Relaxed structures: P-6m2 NbN(10-10) on P4/mbm Hf3Si2(100)

13 cells of NbN(10-10) on 4 of Hf3Si2(100), with [1-21-2] along [01-2]; the film is strained by −2.8% and −4.8% in the plane and +2.2% along its normal. The learned potential PET-MAD placed the film on the substrate, for up to three pairs of terminations. DFT then relaxed up to 6 Å on each side of the interface, with the rest of the substrate held and the rest of the film rigid, and the same atoms of each slab alone.

The interface (48 Hf, 65 N, 65 Nb and 32 Si atoms), relaxed in r2SCAN+rVV10:
210
Lattice="7.2888 6.9865 0 -7.2888 6.9865 0 0 0 38.4" pbc="T T F"
Hf -5.47 8.17 6.543
Hf -1.825 8.17 6.543
Hf 1.819 8.17 6.543
Hf 5.463 8.17 6.543
Si -3.647 6.174 6.782
Si -0.002 6.174 6.782
Si 3.642 6.174 6.782
Si -0.002 13.161 6.782
Hf -0.003 3.489 7.548
Hf -3.647 10.475 7.548
Hf -0.003 10.475 7.548
Hf 3.641 10.475 7.548
Si -0.002 0.877 8.498
Si -3.646 7.863 8.498
Si -0.002 7.863 8.498
Si 3.642 7.864 8.498
Hf -5.468 5.804 8.852
Hf -1.823 5.804 8.852
Hf 1.821 5.804 8.852
Hf 5.465 5.804 8.852
Hf -1.823 2.3 9.865
Hf 1.821 2.3 9.865
Hf -1.823 9.287 9.865
Hf 1.821 9.287 9.865
Si -3.645 4.351 10.225
Si -0.001 4.351 10.225
Si 3.644 4.351 10.225
Si -0.001 11.338 10.225
Hf -3.648 6.985 11.106
Hf -0.004 6.985 11.106
Hf 3.641 6.985 11.106
Hf 7.285 6.985 11.106
Si 0 2.629 11.947
Si -3.644 9.615 11.947
Si 0 9.615 11.947
Si 3.644 9.615 11.947
Hf -1.822 4.703 12.294
Hf 1.822 4.704 12.294
Hf -1.822 11.69 12.294
Hf 1.822 11.69 12.294
Hf -5.467 8.197 13.366
Hf -1.822 8.197 13.366
Hf 1.822 8.197 13.366
Hf 5.467 8.197 13.366
Si -3.644 6.122 13.712
Si 0 6.122 13.712
Si 3.644 6.122 13.712
Si 0 13.109 13.712
Hf -0.001 3.48 14.526
Hf 3.648 10.467 14.522
Hf 3.639 3.495 14.589
Hf -0.003 10.486 14.573
Si 3.619 7.825 15.449
Si -0.002 0.842 15.46
Si -3.626 7.863 15.476
Si 0 7.851 15.459
Hf -5.432 5.833 15.78
Hf -1.805 5.85 15.772
Hf 1.801 5.803 15.767
Hf 5.445 5.806 15.838
Hf -1.85 2.231 16.772
Hf 1.782 2.269 16.822
Hf -1.79 9.326 16.843
Hf 1.828 9.284 16.821
Si -0.03 4.335 17.022
Si -3.595 4.36 17.005
Si 3.585 4.377 17.143
Si 0.041 11.424 17.119
Hf -7.069 6.913 18.33
Hf 3.403 6.944 18.381
Hf -3.586 7.024 18.383
Hf 0.069 7.083 18.373
Si 3.708 9.54 18.788
Si -0.008 9.737 18.803
Hf -1.827 4.632 18.905
Si -3.595 9.623 18.87
Hf 2.039 11.602 18.949
Si -0.379 2.405 19.011
Hf 1.552 4.48 19.021
Hf -1.819 11.811 18.992
N -5.252 6.688 20.383
N 3.267 8.353 20.39
N 3.77 5.663 20.451
N 0.351 7.787 20.537
N -0.209 10.515 20.482
N -0.753 13.198 20.498
N -2.453 7.255 20.551
N -2.96 10.027 20.561
N -1.235 1.949 20.679
N 1.555 2.551 20.795
N -1.857 4.607 20.929
N 1.001 5.113 20.916
N 2.555 11.051 20.885
Nb 0.415 0.843 21.392
Nb 2.096 6.768 21.36
Nb 4.901 7.285 21.361
Nb -4.101 8.35 21.373
Nb -1.322 8.877 21.387
Nb 1.48 9.414 21.424
Nb -2.982 2.988 21.464
Nb -3.568 5.684 21.456
Nb -0.723 6.223 21.471
Nb 0.884 12.141 21.507
Nb -0.149 3.541 21.561
Nb 2.69 4.078 21.598
Nb -1.849 11.599 21.608
N 1.789 8.099 23.132
N 0.109 2.191 23.215
N -3.273 4.335 23.208
N -0.453 4.883 23.239
N 2.37 5.426 23.227
N 5.148 5.971 23.211
N -6.626 6.499 23.174
N -3.832 7.024 23.158
N -1.024 7.56 23.162
N 4.587 8.634 23.152
N -4.37 9.704 23.227
N -1.571 10.225 23.206
N 1.202 10.775 23.195
Nb -1.59 3.261 24.093
Nb 1.231 3.803 24.117
Nb 4.036 4.339 24.122
Nb -4.947 5.41 24.081
Nb -2.146 5.95 24.08
Nb 0.674 6.494 24.07
Nb 3.475 7.035 24.057
Nb 6.273 7.568 24.056
Nb -5.502 8.099 24.064
Nb -2.701 8.629 24.055
Nb 0.099 9.166 24.056
Nb 2.895 9.71 24.066
Nb -0.454 11.862 24.105
N -1.298 1.92 25.802
N 1.506 2.457 25.802
N -1.858 4.607 25.802
N 0.945 5.144 25.802
N 3.748 5.682 25.802
N -5.222 6.756 25.802
N -2.419 7.294 25.802
N 0.384 7.831 25.802
N 3.188 8.369 25.802
N -2.98 9.981 25.802
N -0.176 10.518 25.802
N 2.627 11.056 25.802
N -0.737 13.205 25.802
Nb 0.381 0.845 26.69
Nb -2.983 2.995 26.69
Nb -0.179 3.532 26.69
Nb 2.624 4.069 26.69
Nb -3.543 5.682 26.69
Nb -0.74 6.219 26.69
Nb 2.063 6.757 26.69
Nb 4.867 7.294 26.69
Nb -4.104 8.369 26.69
Nb -1.301 8.906 26.69
Nb 1.503 9.444 26.69
Nb -1.861 11.593 26.69
Nb 0.942 12.131 26.69
N 0.1 2.188 28.418
N -3.264 4.338 28.418
N -0.461 4.875 28.418
N 2.342 5.413 28.418
N 5.146 5.95 28.418
N -6.628 6.487 28.418
N -3.825 7.025 28.418
N -1.022 7.562 28.418
N 1.782 8.1 28.418
N 4.585 8.637 28.418
N -4.386 9.712 28.418
N -1.582 10.249 28.418
N 1.221 10.787 28.418
Nb -1.582 3.263 29.303
Nb 1.221 3.8 29.303
Nb 4.025 4.338 29.303
Nb -4.946 5.413 29.303
Nb -2.143 5.95 29.303
Nb 0.661 6.487 29.303
Nb 3.464 7.025 29.303
Nb 6.267 7.562 29.303
Nb -5.507 8.1 29.303
Nb -2.703 8.637 29.303
Nb 0.1 9.175 29.303
Nb 2.903 9.712 29.303
Nb -0.461 11.862 29.303
N -1.302 1.919 30.998
N 1.502 2.457 30.998
N -1.862 4.606 30.998
N 0.941 5.144 30.998
N 3.744 5.681 30.998
N -5.226 6.756 30.998
N -2.423 7.293 30.998
N 0.38 7.831 30.998
N 3.184 8.368 30.998
N -2.983 9.98 30.998
N -0.18 10.518 30.998
N 2.623 11.055 30.998
N -0.741 13.205 30.998
Nb 0.381 0.846 31.909
Nb -2.983 2.996 31.909
Nb -0.179 3.533 31.909
Nb 2.624 4.071 31.909
Nb -3.544 5.683 31.909
Nb -0.74 6.221 31.909
Nb 2.063 6.758 31.909
Nb 4.867 7.295 31.909
Nb -4.104 8.37 31.909
Nb -1.301 8.908 31.909
Nb 1.502 9.445 31.909
Nb -1.862 11.595 31.909
Nb 0.942 12.132 31.909

The strained slab of P-6m2 NbN(10-10) alone (65 N and 65 Nb atoms), relaxed in r2SCAN+rVV10:
130
Lattice="7.2888 6.9865 0 -7.2888 6.9865 0 0 0 25.6" pbc="T T F"
N -1.294 1.948 7.223
N 1.509 2.486 7.223
N -1.855 4.635 7.223
N 0.949 5.173 7.223
N 3.752 5.71 7.223
N -5.219 6.785 7.223
N -2.416 7.322 7.223
N 0.388 7.86 7.223
N 3.191 8.397 7.223
N -2.976 10.009 7.223
N -0.173 10.547 7.223
N 2.63 11.084 7.223
N -0.733 13.234 7.223
Nb 0.388 0.874 7.872
Nb -2.976 3.023 7.872
Nb -0.173 3.561 7.872
Nb 2.631 4.098 7.872
Nb -3.537 5.711 7.872
Nb -0.733 6.248 7.872
Nb 2.07 6.785 7.872
Nb 4.873 7.323 7.872
Nb -4.097 8.398 7.872
Nb -1.294 8.935 7.872
Nb 1.509 9.473 7.872
Nb -1.855 11.622 7.872
Nb 0.949 12.16 7.872
N 0.109 2.218 9.633
N -3.256 4.367 9.633
N -0.452 4.905 9.633
N 2.351 5.442 9.633
N 5.154 5.98 9.633
N -6.62 6.517 9.633
N -3.816 7.054 9.633
N -1.013 7.592 9.633
N 1.791 8.129 9.633
N 4.594 8.667 9.633
N -4.377 9.741 9.633
N -1.573 10.279 9.633
N 1.23 10.816 9.633
Nb -1.574 3.293 10.521
Nb 1.23 3.83 10.521
Nb 4.033 4.367 10.521
Nb -4.938 5.442 10.521
Nb -2.134 5.98 10.521
Nb 0.669 6.517 10.521
Nb 3.472 7.054 10.521
Nb 6.276 7.592 10.521
Nb -5.498 8.129 10.521
Nb -2.695 8.667 10.521
Nb 0.108 9.204 10.521
Nb 2.912 9.742 10.521
Nb -0.452 11.891 10.521
N -1.291 1.949 12.251
N 1.512 2.487 12.251
N -1.852 4.636 12.251
N 0.952 5.174 12.251
N 3.755 5.711 12.251
N -5.216 6.786 12.251
N -2.412 7.324 12.251
N 0.391 7.861 12.251
N 3.194 8.398 12.251
N -2.973 10.011 12.251
N -0.17 10.548 12.251
N 2.634 11.085 12.251
N -0.73 13.235 12.251
Nb 0.388 0.875 13.139
Nb -2.976 3.024 13.139
Nb -0.173 3.562 13.139
Nb 2.631 4.099 13.139
Nb -3.537 5.711 13.139
Nb -0.733 6.249 13.139
Nb 2.07 6.786 13.139
Nb 4.873 7.324 13.139
Nb -4.098 8.399 13.139
Nb -1.294 8.936 13.139
Nb 1.509 9.473 13.139
Nb -1.855 11.623 13.139
Nb 0.949 12.16 13.139
N 0.106 2.218 14.867
N -3.258 4.368 14.867
N -0.454 4.905 14.867
N 2.349 5.442 14.867
N 5.152 5.98 14.867
N -6.622 6.517 14.867
N -3.818 7.055 14.867
N -1.015 7.592 14.867
N 1.788 8.13 14.867
N 4.592 8.667 14.867
N -4.379 9.742 14.867
N -1.576 10.279 14.867
N 1.228 10.817 14.867
Nb -1.576 3.293 15.752
Nb 1.228 3.83 15.752
Nb 4.031 4.367 15.752
Nb -4.94 5.442 15.752
Nb -2.136 5.98 15.752
Nb 0.667 6.517 15.752
Nb 3.47 7.055 15.752
Nb 6.274 7.592 15.752
Nb -5.5 8.129 15.752
Nb -2.697 8.667 15.752
Nb 0.106 9.204 15.752
Nb 2.91 9.742 15.752
Nb -0.454 11.891 15.752
N -1.295 1.949 17.447
N 1.509 2.486 17.447
N -1.856 4.636 17.447
N 0.948 5.173 17.447
N 3.751 5.711 17.447
N -5.22 6.785 17.447
N -2.416 7.323 17.447
N 0.387 7.86 17.447
N 3.19 8.398 17.447
N -2.977 10.01 17.447
N -0.174 10.547 17.447
N 2.63 11.085 17.447
N -0.734 13.235 17.447
Nb 0.388 0.876 18.358
Nb -2.976 3.026 18.358
Nb -0.173 3.563 18.358
Nb 2.63 4.101 18.358
Nb -3.537 5.713 18.358
Nb -0.734 6.25 18.358
Nb 2.07 6.788 18.358
Nb 4.873 7.325 18.358
Nb -4.098 8.4 18.358
Nb -1.294 8.937 18.358
Nb 1.509 9.475 18.358
Nb -1.855 11.624 18.358
Nb 0.948 12.162 18.358

The interface (48 Hf, 65 N, 65 Nb and 32 Si atoms), relaxed in r2SCAN+rVV10:
210
Lattice="7.2888 6.9865 0 -7.2888 6.9865 0 0 0 40.32" pbc="T T F"
Si 0.001 2.727 7.277
Si -3.643 9.714 7.277
Si 0.001 9.714 7.277
Si 3.645 9.714 7.277
Hf -1.823 4.595 7.682
Hf 1.821 4.596 7.682
Hf -1.823 11.582 7.682
Hf 1.821 11.582 7.682
Hf -5.468 8.229 8.595
Hf -1.823 8.229 8.595
Hf 1.821 8.229 8.595
Hf 5.466 8.229 8.595
Si -3.645 6.122 8.928
Si 0 6.122 8.928
Si 3.644 6.122 8.928
Si 0 13.109 8.928
Hf -3.646 3.494 9.879
Hf -0.002 3.494 9.879
Hf 3.642 3.494 9.879
Hf -0.002 10.48 9.879
Si 0 0.864 10.671
Si -3.644 7.851 10.671
Si 0 7.851 10.671
Si 3.644 7.851 10.671
Hf -5.467 5.783 11.037
Hf -1.823 5.783 11.037
Hf 1.822 5.783 11.037
Hf 5.466 5.783 11.037
Hf -1.822 2.263 12.117
Hf 1.822 2.263 12.117
Hf -1.822 9.25 12.117
Hf 1.822 9.25 12.117
Si -3.644 4.357 12.452
Si 0 4.357 12.452
Si 3.644 4.357 12.452
Si 0 11.344 12.452
Hf 0 0 13.316
Hf -3.644 6.986 13.316
Hf 0 6.986 13.316
Hf 3.644 6.987 13.316
Si 0 2.629 14.181
Si -3.644 9.615 14.181
Si 0 9.615 14.181
Si 3.644 9.615 14.181
Hf -1.822 4.703 14.527
Hf 1.822 4.704 14.527
Hf -1.822 11.69 14.527
Hf 1.822 11.69 14.527
Hf -5.446 8.192 15.574
Hf -1.813 8.197 15.611
Hf 5.456 8.22 15.63
Hf 1.816 8.223 15.665
Si -3.642 6.114 15.933
Si 0.008 6.135 15.943
Si 3.637 6.147 15.94
Si 0.015 13.112 15.913
Hf 0.03 3.477 16.734
Hf -3.632 10.468 16.751
Hf -0.004 10.45 16.835
Hf 3.632 10.464 16.913
Si 0.075 0.922 17.655
Si -3.64 7.917 17.664
Si -0.052 7.884 17.808
Si 3.611 7.905 17.818
Hf 5.499 5.82 17.91
Hf -5.432 5.739 17.979
Hf -1.849 5.732 17.962
Hf 1.803 5.763 17.956
Si 0.013 4.209 19.248
Si 3.695 4.357 19.227
Si -0.019 11.388 19.345
Hf -1.728 2.138 19.598
Hf 1.554 9.203 19.645
Hf 1.958 2.426 19.656
Hf -1.839 9.399 19.694
Si -3.502 4.246 19.83
Hf -7.106 6.948 20.095
Hf -3.677 6.953 20.099
Hf -0.276 6.623 20.25
Hf 3.921 6.723 20.233
N -0.268 2.087 21.638
N -3.569 4.331 21.724
N 1.428 8.037 21.707
N 4.275 8.567 21.679
N 2.492 2.703 21.767
N -1.402 7.515 21.841
N -1.912 10.167 21.757
N 0.96 10.67 21.846
N -0.739 4.954 21.892
N 2.04 5.451 21.95
N 4.799 5.912 21.984
N -4.143 6.963 22.067
N 0.336 13.397 22.053
Nb -1.892 3.23 22.558
Nb 0.878 3.79 22.569
Nb 3.667 4.301 22.576
Nb -3.045 8.617 22.646
Nb -0.225 9.118 22.589
Nb 2.593 9.656 22.599
Nb -0.798 11.781 22.596
Nb -5.266 5.344 22.663
Nb -2.422 5.909 22.712
Nb 5.92 7.525 22.657
Nb -5.84 8.069 22.653
Nb 0.386 6.471 22.823
Nb 3.118 7.003 22.786
N -1.629 1.889 24.346
N 1.161 2.428 24.343
N -0.513 10.48 24.343
N -2.189 4.565 24.38
N 0.616 5.093 24.433
N 3.419 5.634 24.422
N 6.218 6.17 24.377
N -5.556 6.712 24.394
N -2.747 7.265 24.404
N 0.05 7.82 24.424
N 2.856 8.356 24.411
N -3.323 9.953 24.355
N 2.303 11.017 24.36
Nb -0.513 3.49 25.249
Nb 0.051 0.807 25.264
Nb 2.292 4.027 25.255
Nb -3.876 5.645 25.277
Nb -1.077 6.181 25.302
Nb 1.739 6.723 25.316
Nb 4.549 7.259 25.288
Nb -4.436 8.333 25.264
Nb -1.632 8.877 25.262
Nb 1.176 9.418 25.261
Nb 3.987 9.949 25.251
Nb -2.191 11.554 25.25
Nb 0.607 12.091 25.259
N -0.227 2.153 26.994
N 2.577 2.69 26.994
N -3.591 4.302 26.994
N -0.787 4.84 26.994
N 2.016 5.377 26.994
N 4.819 5.915 26.994
N -4.151 6.989 26.994
N -1.348 7.527 26.994
N 1.455 8.064 26.994
N 4.259 8.602 26.994
N -1.909 10.214 26.994
N 0.895 10.752 26.994
N 0.334 13.439 26.994
Nb -1.912 3.228 27.882
Nb 0.892 3.765 27.882
Nb 3.695 4.303 27.882
Nb -5.276 5.377 27.882
Nb -2.472 5.915 27.882
Nb 0.331 6.452 27.882
Nb 3.134 6.99 27.882
Nb 5.938 7.527 27.882
Nb -5.836 8.064 27.882
Nb -3.033 8.602 27.882
Nb -0.23 9.139 27.882
Nb 2.574 9.677 27.882
Nb -0.79 11.826 27.882
N -1.633 1.884 29.61
N 1.171 2.421 29.61
N -2.193 4.571 29.61
N 0.61 5.108 29.61
N 3.413 5.646 29.61
N 6.217 6.183 29.61
N -5.557 6.721 29.61
N -2.754 7.258 29.61
N 0.049 7.795 29.61
N 2.853 8.333 29.61
N -3.315 9.945 29.61
N -0.511 10.483 29.61
N 2.292 11.02 29.61
Nb 0.049 0.809 30.495
Nb -0.511 3.496 30.495
Nb 2.292 4.034 30.495
Nb -3.875 5.646 30.495
Nb -1.072 6.183 30.495
Nb 1.732 6.721 30.495
Nb 4.535 7.258 30.495
Nb -4.436 8.333 30.495
Nb -1.633 8.87 30.495
Nb 1.171 9.408 30.495
Nb 3.974 9.945 30.495
Nb -2.193 11.557 30.495
Nb 0.61 12.095 30.495
N -0.23 2.152 32.19
N 2.573 2.69 32.19
N -3.595 4.302 32.19
N -0.791 4.839 32.19
N 2.012 5.377 32.19
N 4.816 5.914 32.19
N -4.155 6.989 32.19
N -1.352 7.526 32.19
N 1.451 8.064 32.19
N 4.255 8.601 32.19
N -1.912 10.213 32.19
N 0.891 10.751 32.19
N 0.33 13.438 32.19
Nb -1.912 3.229 33.101
Nb 0.891 3.767 33.101
Nb 3.695 4.304 33.101
Nb -5.276 5.379 33.101
Nb -2.473 5.916 33.101
Nb 0.331 6.454 33.101
Nb 3.134 6.991 33.101
Nb 5.938 7.529 33.101
Nb -5.837 8.066 33.101
Nb -3.033 8.603 33.101
Nb -0.23 9.141 33.101
Nb 2.574 9.678 33.101
Nb -0.79 11.828 33.101

The interface (48 Hf, 65 N, 65 Nb and 32 Si atoms), relaxed in r2SCAN+rVV10:
210
Lattice="7.2888 6.9865 0 -7.2888 6.9865 0 0 0 40.32" pbc="T T F"
Hf -0.001 0.05 7.348
Hf -3.645 7.037 7.348
Hf -0.001 7.037 7.348
Hf 3.643 7.037 7.348
Si -0.001 2.673 8.096
Si -3.645 9.66 8.096
Si -0.001 9.66 8.096
Si 3.644 9.66 8.096
Hf -1.824 4.725 8.483
Hf 1.821 4.725 8.483
Hf -1.824 11.711 8.483
Hf 1.821 11.711 8.483
Hf -5.466 8.195 9.524
Hf -1.822 8.195 9.524
Hf 1.822 8.195 9.524
Hf 5.467 8.195 9.524
Si -3.644 6.121 9.872
Si 0 6.121 9.872
Si 3.645 6.121 9.872
Si 0 13.108 9.872
Hf -3.645 3.501 10.734
Hf -0.001 3.501 10.734
Hf 3.643 3.501 10.734
Hf -0.001 10.488 10.734
Si 0.001 0.863 11.604
Si -3.644 7.85 11.604
Si 0 7.85 11.604
Si 3.645 7.85 11.604
Hf -5.467 5.775 11.95
Hf -1.823 5.775 11.95
Hf 1.822 5.775 11.95
Hf 5.466 5.775 11.95
Hf -1.822 2.283 13.008
Hf 1.822 2.283 13.008
Hf -1.822 9.269 13.008
Hf 1.822 9.269 13.008
Si -3.644 4.357 13.354
Si 0 4.357 13.354
Si 3.644 4.357 13.354
Si 0 11.344 13.354
Hf 0 0 14.219
Hf -3.644 6.986 14.219
Hf 0 6.986 14.219
Hf 3.644 6.987 14.219
Si 0 2.629 15.083
Si -3.644 9.615 15.083
Si 0 9.615 15.083
Si 3.644 9.615 15.083
Hf 1.777 4.709 15.441
Hf -1.806 11.698 15.439
Hf 1.873 11.691 15.43
Hf -1.834 4.714 15.469
Hf -5.436 8.204 16.462
Hf -1.845 8.198 16.492
Hf 1.79 8.152 16.486
Hf 5.465 8.159 16.494
Si 3.625 6.104 16.777
Si 0.08 13.121 16.772
Si -3.624 6.115 16.976
Si -0.049 6.093 16.977
Hf -0.083 3.45 17.742
Hf 3.574 3.552 17.712
Hf 3.617 10.408 17.699
Hf 0.142 10.521 17.697
Si 0.191 0.793 18.481
Si 3.479 7.688 18.51
Si -0.092 7.929 18.517
Si -3.689 7.984 18.53
Hf 5.576 5.768 18.666
Hf -5.161 5.822 19.427
Hf -1.908 6.135 19.479
Hf 1.353 5.866 19.692
Hf -1.849 9.44 19.804
Hf 1.785 2.524 19.947
Hf 1.695 9.246 19.944
Hf 5.478 8.357 20.013
Si -3.247 3.763 20.195
Si -0.732 3.918 20.213
Si 3.669 4.605 20.154
Si -0.012 11.364 20.222
N 1.216 7.033 21.617
N 1.648 4.307 21.713
N -4.559 5.975 21.67
N -1.696 6.518 21.69
N 0.003 12.366 21.738
N 4.459 4.867 21.753
N 4.03 7.63 21.794
N -2.204 9.163 21.846
N 3.353 10.261 21.8
N -0.613 1.142 21.851
N -1.071 3.818 21.945
N -5.071 8.659 21.85
N 0.642 9.679 21.854
Nb 2.824 5.973 22.548
Nb -3.368 7.566 22.521
Nb -0.524 8.098 22.547
Nb 3.363 3.259 22.617
Nb -2.791 4.925 22.573
Nb 0.031 5.457 22.562
Nb 5.597 6.501 22.58
Nb -6.181 7.039 22.555
Nb -1.118 10.774 22.622
Nb 1.701 11.338 22.589
Nb -2.233 2.208 22.724
Nb 0.563 2.727 22.68
Nb 2.305 8.623 22.668
N 0.851 1.385 24.34
N 0.298 4.095 24.335
N 3.093 4.614 24.307
N -5.881 5.698 24.291
N -3.078 6.248 24.282
N -0.261 6.776 24.289
N 2.538 7.29 24.334
N -3.633 8.907 24.303
N -0.821 9.443 24.314
N 1.98 9.995 24.345
N -1.391 12.136 24.316
N -2.519 3.571 24.358
N 5.339 7.835 24.36
Nb -0.828 2.474 25.242
Nb 1.978 3.005 25.221
Nb -4.193 4.629 25.203
Nb -1.389 5.169 25.2
Nb 1.415 5.694 25.201
Nb 4.217 6.222 25.207
Nb 7.019 6.763 25.207
Nb -4.755 7.306 25.192
Nb -1.95 7.844 25.191
Nb 0.851 8.378 25.213
Nb 3.654 8.919 25.242
Nb -2.509 10.524 25.208
Nb 0.294 11.066 25.206
N -0.548 1.126 26.933
N -1.109 3.813 26.933
N 1.694 4.35 26.933
N 4.498 4.888 26.933
N -4.473 5.963 26.933
N -1.669 6.5 26.933
N 1.134 7.037 26.933
N 3.937 7.575 26.933
N -5.034 8.65 26.933
N -2.23 9.187 26.933
N 0.573 9.725 26.933
N 3.377 10.262 26.933
N 0.012 12.412 26.933
Nb -2.233 2.201 27.822
Nb 0.57 2.738 27.822
Nb 3.373 3.276 27.822
Nb -2.794 4.888 27.822
Nb 0.01 5.425 27.822
Nb 2.813 5.963 27.822
Nb 5.616 6.5 27.822
Nb -6.158 7.038 27.822
Nb -3.355 7.575 27.822
Nb -0.551 8.112 27.822
Nb 2.252 8.65 27.822
Nb -1.112 10.8 27.822
Nb 1.691 11.337 27.822
N 0.849 1.394 29.549
N -2.515 3.544 29.549
N 0.289 4.082 29.549
N 3.092 4.619 29.549
N -5.879 5.694 29.549
N -3.075 6.231 29.549
N -0.272 6.769 29.549
N 2.531 7.306 29.549
N 5.335 7.843 29.549
N -3.636 8.918 29.549
N -0.833 9.456 29.549
N 1.971 9.993 29.549
N -1.393 12.143 29.549
Nb -0.833 2.469 30.434
Nb 1.971 3.007 30.434
Nb -4.197 4.619 30.434
Nb -1.393 5.156 30.434
Nb 1.41 5.694 30.434
Nb 4.213 6.231 30.434
Nb 7.017 6.769 30.434
Nb -4.757 7.306 30.434
Nb -1.954 7.843 30.434
Nb 0.849 8.381 30.434
Nb 3.653 8.918 30.434
Nb -2.515 10.53 30.434
Nb 0.289 11.068 30.434
N -0.552 1.125 32.13
N -1.113 3.812 32.13
N 1.691 4.35 32.13
N 4.494 4.887 32.13
N -4.477 5.962 32.13
N -1.673 6.499 32.13
N 1.13 7.037 32.13
N 3.933 7.574 32.13
N -5.037 8.649 32.13
N -2.234 9.187 32.13
N 0.569 9.724 32.13
N 3.373 10.261 32.13
N 0.009 12.411 32.13
Nb -2.233 2.202 33.041
Nb 0.57 2.74 33.041
Nb 3.373 3.277 33.041
Nb -2.794 4.889 33.041
Nb 0.009 5.427 33.041
Nb 2.813 5.964 33.041
Nb 5.616 6.502 33.041
Nb -6.158 7.039 33.041
Nb -3.355 7.576 33.041
Nb -0.551 8.114 33.041
Nb 2.252 8.651 33.041
Nb -1.112 10.801 33.041
Nb 1.691 11.338 33.041
